Relaxed crystal structures

Pd4ZnIn3 (P4/mmm), relaxed in r2SCAN:
{"group": "P4/mmm", "cell": {"a": 3.208, "c": 12.918}, "sites": [["Pd", "2g", 0, 0, 0.1114], ["Pd", "2g", 0, 0, 0.3682], ["Zn", "1c", 0.5, 0.5, 0], ["In", "1d", 0.5, 0.5, 0.5], ["In", "2h", 0.5, 0.5, 0.2388]]}

Pd4In3Al (R3), relaxed in r2SCAN:
{"group": "R3", "cell": {"a": 7.356, "c": 8.738}, "sites": [["Pd", "3a", 0, 0, 0.143], ["Pd", "9b", 0.3673, 0.4385, 0.3037], ["Al", "3a", 0, 0, 0.8507], ["In", "9b", 0.9558, 0.2257, 0.3942]]}

Pd4Zn3Al (P4/mmm), relaxed in r2SCAN:
{"group": "P4/mmm", "cell": {"a": 4.055, "c": 6.813}, "sites": [["Pd", "4i", 0, 0.5, 0.2455], ["Al", "1a", 0, 0, 0], ["Zn", "1c", 0.5, 0.5, 0], ["Zn", "1b", 0, 0, 0.5], ["Zn", "1d", 0.5, 0.5, 0.5]]}

Pd4Cd3Al (P4/mmm), relaxed in r2SCAN:
{"group": "P4/mmm", "cell": {"a": 4.334, "c": 6.94}, "sites": [["Pd", "4i", 0, 0.5, 0.2329], ["Al", "1a", 0, 0, 0], ["Cd", "1c", 0.5, 0.5, 0], ["Cd", "1b", 0, 0, 0.5], ["Cd", "1d", 0.5, 0.5, 0.5]]}

Pd4Zn3Si (P4/mmm), relaxed in PBEsol:
{"group": "P4/mmm", "cell": {"a": 4.14, "c": 6.375}, "sites": [["Pd", "4i", 0, 0.5, 0.2373], ["Si", "1a", 0, 0, 0], ["Zn", "1c", 0.5, 0.5, 0], ["Zn", "1b", 0, 0, 0.5], ["Zn", "1d", 0.5, 0.5, 0.5]]}

ScPd4In3 (Im-3m), relaxed in r2SCAN:
{"group": "Im-3m", "cell": {"a": 6.544}, "sites": [["Pd", "8c", 0.25, 0.25, 0.25], ["Sc", "2a", 0, 0, 0], ["In", "6b", 0, 0.5, 0.5]]}

Pd4InGa3 (R3), relaxed in r2SCAN:
{"group": "R3", "cell": {"a": 6.992, "c": 8.853}, "sites": [["Pd", "3a", 0, 0, 0.143], ["Pd", "9b", 0.346, 0.4229, 0.2747], ["In", "3a", 0, 0, 0.8399], ["Ga", "9b", 0.9546, 0.2253, 0.3808]]}

Pd4In3Sn (R3), relaxed in PBEsol:
{"group": "R3", "cell": {"a": 7.383, "c": 8.95}, "sites": [["Pd", "3a", 0, 0, 0.143], ["Pd", "9b", 0.3632, 0.4323, 0.2868], ["Sn", "3a", 0, 0, 0.842], ["In", "9b", 0.9564, 0.2245, 0.3856]]}

Pd4In3Ge (R3), relaxed in PBEsol:
{"group": "R3", "cell": {"a": 7.368, "c": 8.643}, "sites": [["Pd", "3a", 0, 0, 0.143], ["Pd", "9b", 0.3652, 0.4404, 0.3105], ["Ge", "3a", 0, 0, 0.8529], ["In", "9b", 0.9544, 0.221, 0.3967]]}

Pd4In3Ga (P31), relaxed in r2SCAN:
{"group": "P3_1", "cell": {"a": 7.258, "c": 9.03}, "sites": [["Pd", "3a", 0.6457, 0.6609, 0.143], ["Pd", "3a", 0.0131, 0.0902, 0.2798], ["Pd", "3a", 0.7105, 0.4439, 0.6167], ["Pd", "3a", 0.3482, 0.7569, 0.9402], ["Ga", "3a", 0.6201, 0.886, 0.3803], ["In", "3a", 0.2961, 0.2322, 0.7118], ["In", "3a", 0.9488, 0.5631, 0.0503], ["In", "3a", 0.6669, 0.6704, 0.8398]]}

Pd4GaAl3 (R3), relaxed in r2SCAN:
{"group": "R3", "cell": {"a": 6.891, "c": 8.433}, "sites": [["Pd", "3a", 0, 0, 0.143], ["Pd", "9b", 0.3612, 0.4308, 0.2793], ["Ga", "3a", 0, 0, 0.8394], ["Al", "9b", 0.9588, 0.2281, 0.3799]]}

Pd4Ga3Sn (P21), relaxed in PBEsol:
{"group": "P2_1", "cell": {"a": 9.975, "b": 4.993, "c": 4.967, "beta": 89.06}, "sites": [["Pd", "2a", 0.0756, 0.1425, 0.9054], ["Pd", "2a", 0.1905, 0.8644, 0.399], ["Pd", "2a", 0.329, 0.3634, 0.6233], ["Pd", "2a", 0.428, 0.643, 0.1139], ["Sn", "2a", 0.0856, 0.3564, 0.4073], ["Ga", "2a", 0.1818, 0.6727, 0.9155], ["Ga", "2a", 0.3384, 0.1573, 0.0964], ["Ga", "2a", 0.4259, 0.8449, 0.596]]}

Pd4Al3Sn (P21), relaxed in PBEsol:
{"group": "P2_1", "cell": {"a": 9.949, "b": 4.964, "c": 4.94, "beta": 89.39}, "sites": [["Pd", "2a", 0.0802, 0.1425, 0.9066], ["Pd", "2a", 0.1904, 0.8557, 0.4014], ["Pd", "2a", 0.333, 0.3532, 0.6143], ["Pd", "2a", 0.4261, 0.6443, 0.1066], ["Sn", "2a", 0.0846, 0.3522, 0.4051], ["Al", "2a", 0.183, 0.6634, 0.9132], ["Al", "2a", 0.3375, 0.1521, 0.0959], ["Al", "2a", 0.4263, 0.8426, 0.5979]]}

Pd4Ga3Sb (P21), relaxed in r2SCAN:
{"group": "P2_1", "cell": {"a": 10.195, "b": 5.021, "c": 5.02, "beta": 88.62}, "sites": [["Pd", "2a", 0.0801, 0.1425, 0.9152], ["Pd", "2a", 0.196, 0.8682, 0.4029], ["Pd", "2a", 0.3303, 0.3631, 0.6242], ["Pd", "2a", 0.4286, 0.6395, 0.112], ["Sb", "2a", 0.0887, 0.363, 0.4079], ["Ga", "2a", 0.1876, 0.679, 0.9184], ["Ga", "2a", 0.3417, 0.1562, 0.0967], ["Ga", "2a", 0.4278, 0.8449, 0.5953]]}

Pd4Ga3Sn (P21), relaxed in r2SCAN:
{"group": "P2_1", "cell": {"a": 10.042, "b": 5.024, "c": 4.998, "beta": 89.1}, "sites": [["Pd", "2a", 0.0754, 0.1425, 0.9044], ["Pd", "2a", 0.1911, 0.8667, 0.3972], ["Pd", "2a", 0.3289, 0.3671, 0.6243], ["Pd", "2a", 0.4286, 0.6437, 0.1145], ["Sn", "2a", 0.0862, 0.3577, 0.4066], ["Ga", "2a", 0.1824, 0.6754, 0.9155], ["Ga", "2a", 0.339, 0.1592, 0.0955], ["Ga", "2a", 0.4259, 0.8471, 0.5945]]}
